Relaxed structures: GaAs0.375Sb0.625/GaSb on GaSb(110)

Each layer is strained to the substrate's lattice, and an alloy is one quasirandom cell.

Bulk GaAs0.375Sb0.625, strained in its (110) plane (GaAs0.375Sb0.625), relaxed in r2SCAN+rVV10:
{"group": "Pm", "cell": {"a": 8.292, "b": 8.639, "c": 12.218, "beta": 90.0}, "sites": [["As", "1a", 0.1286, 0, 0.3717], ["As", "1a", 0.6201, 0, 0.8809], ["As", "1a", 0.6222, 0, 0.3718], ["As", "1b", 0.6205, 0.5, 0.371], ["As", "2c", 0.3798, 0.2468, 0.1299], ["Ga", "1a", 0.3767, 0, 0.2487], ["Ga", "1a", 0.3876, 0, 0.7537], ["Ga", "1a", 0.8611, 0, 0.7575], ["Ga", "1a", 0.8748, 0, 0.2606], ["Ga", "1b", 0.3751, 0.5, 0.7439], ["Ga", "1b", 0.3861, 0.5, 0.2419], ["Ga", "1b", 0.8614, 0.5, 0.2527], ["Ga", "1b", 0.8751, 0.5, 0.7483], ["Ga", "2c", 0.1263, 0.2362, 0.4921], ["Ga", "2c", 0.1379, 0.2498, 0.0095], ["Ga", "2c", 0.614, 0.2379, 0.0012], ["Ga", "2c", 0.623, 0.2497, 0.4843], ["Sb", "1a", 0.1285, 0, 0.8811], ["Sb", "1b", 0.127, 0.5, 0.3729], ["Sb", "1b", 0.1295, 0.5, 0.8803], ["Sb", "1b", 0.6209, 0.5, 0.8795], ["Sb", "2c", 0.3786, 0.2457, 0.622], ["Sb", "2c", 0.8709, 0.2459, 0.6224], ["Sb", "2c", 0.872, 0.2465, 0.1304]]}

A superlattice of the two layers (12 As, 64 Ga and 52 Sb atoms), relaxed in r2SCAN:
128
Lattice="8.6394 0 0 0 12.218 0 0 0 33.863" pbc="T T T"
Ga 0.114 5.974 1.015
Ga 4.206 5.974 1.015
As 2.16 4.51 1.08
Sb 6.48 4.529 1.08
Sb 2.16 10.759 1.092
Sb 6.48 10.752 1.059
Ga 0.001 0.096 1.15
Ga 4.319 0.096 1.15
Ga 2.16 3.02 3.138
Sb 0.04 7.575 3.108
Sb 4.28 7.575 3.108
Ga 6.48 9.063 3.081
As 0.03 1.567 3.153
As 4.29 1.567 3.154
Ga 6.48 2.927 3.217
Ga 2.16 9.188 3.22
As 6.48 4.516 5.148
As 2.16 10.736 5.149
Sb 6.48 10.717 5.129
Ga 0.104 12.206 5.089
Ga 4.215 12.206 5.089
As 2.16 4.53 5.157
Ga 0.002 5.904 5.15
Ga 4.318 5.903 5.15
Ga 6.48 3.072 7.144
Ga 2.16 9.233 7.144
Sb 0.029 1.572 7.221
Sb 4.291 1.572 7.222
Ga 2.16 3.164 7.24
Sb 0.034 7.585 7.215
Sb 4.286 7.585 7.215
Ga 6.48 9.123 7.244
As 2.16 4.526 9.336
Sb 6.48 4.541 9.345
Ga 0.119 5.996 9.338
Ga 4.2 5.996 9.338
Ga 0.001 0.091 9.422
Ga 4.319 0.091 9.422
Sb 2.16 10.743 9.355
Sb 6.48 10.731 9.358
As 0.03 1.571 11.419
As 4.29 1.571 11.419
Ga 2.16 3.021 11.379
Sb 0.038 7.578 11.439
Sb 4.281 7.578 11.439
Ga 6.48 9.067 11.402
Ga 6.48 2.935 11.485
Ga 2.16 9.191 11.506
Ga 0.099 -0.001 13.355
Ga 4.22 -0.001 13.355
As 2.16 4.517 13.407
As 6.48 4.506 13.439
Sb 6.48 10.741 13.425
As 2.16 10.752 13.427
Ga 0.001 5.891 13.47
Ga 4.319 5.891 13.47
Ga 2.16 9.227 15.413
Sb 0.018 1.558 15.5
Sb 4.302 1.558 15.5
Ga 2.16 3.117 15.451
Ga 6.48 3.085 15.453
Sb 0.019 7.614 15.51
Sb 4.3 7.614 15.51
Ga 6.48 9.138 15.524
Sb 6.48 4.611 17.636
Sb 2.16 10.698 17.634
Ga 0.001 0.019 17.656
Ga 4.319 0.019 17.656
Sb 2.16 4.608 17.656
Ga 0.007 6.143 17.702
Ga 4.313 6.143 17.702
Sb 6.48 10.693 17.673
Sb 4.323 1.542 19.822
Sb 8.636 1.542 19.822
Ga 2.16 3.066 19.812
Ga 6.48 3.081 19.801
Ga 2.16 9.187 19.815
Sb 4.322 7.665 19.853
Sb 8.637 7.665 19.853
Ga 6.48 9.196 19.85
Ga 0 0.027 21.993
Ga 4.32 0.027 21.993
Sb 2.16 4.595 21.982
Sb 6.48 4.598 21.974
Ga 0.001 6.125 21.997
Ga 4.318 6.125 21.997
Sb 2.16 10.717 21.977
Sb 6.48 10.719 22.006
Ga 6.48 3.076 24.139
Ga 2.16 9.186 24.139
Sb 0.002 1.553 24.154
Sb 4.318 1.553 24.154
Ga 2.16 3.081 24.156
Sb 0.001 7.654 24.152
Sb 4.318 7.654 24.152
Ga 6.48 9.182 24.157
Ga 0.001 0.026 26.315
Ga 4.319 0.026 26.315
Sb 2.16 4.595 26.331
Sb 6.48 4.597 26.304
Ga 0.001 6.125 26.308
Ga 4.319 6.125 26.308
Sb 2.16 10.716 26.301
Sb 6.48 10.718 26.31
Sb 4.322 1.539 28.489
Sb 8.638 1.539 28.489
Ga 2.16 3.068 28.504
Ga 6.48 3.072 28.469
Sb 4.321 7.664 28.453
Sb 8.638 7.664 28.453
Ga 2.16 9.186 28.459
Ga 6.48 9.193 28.466
Sb 6.48 4.612 30.618
Ga 0.003 6.14 30.604
Ga 4.317 6.14 30.604
Sb 2.16 10.697 30.631
Sb 6.48 10.693 30.645
Ga 0.005 0.013 30.657
Ga 4.315 0.013 30.657
Sb 2.16 4.61 30.664
Sb 0.014 1.565 32.807
Sb 4.305 1.565 32.807
Ga 6.48 3.061 32.76
Sb 0.019 7.618 32.789
Sb 4.301 7.618 32.789
Ga 2.16 9.188 32.805
Ga 6.48 9.157 32.808
Ga 2.16 3.129 32.876
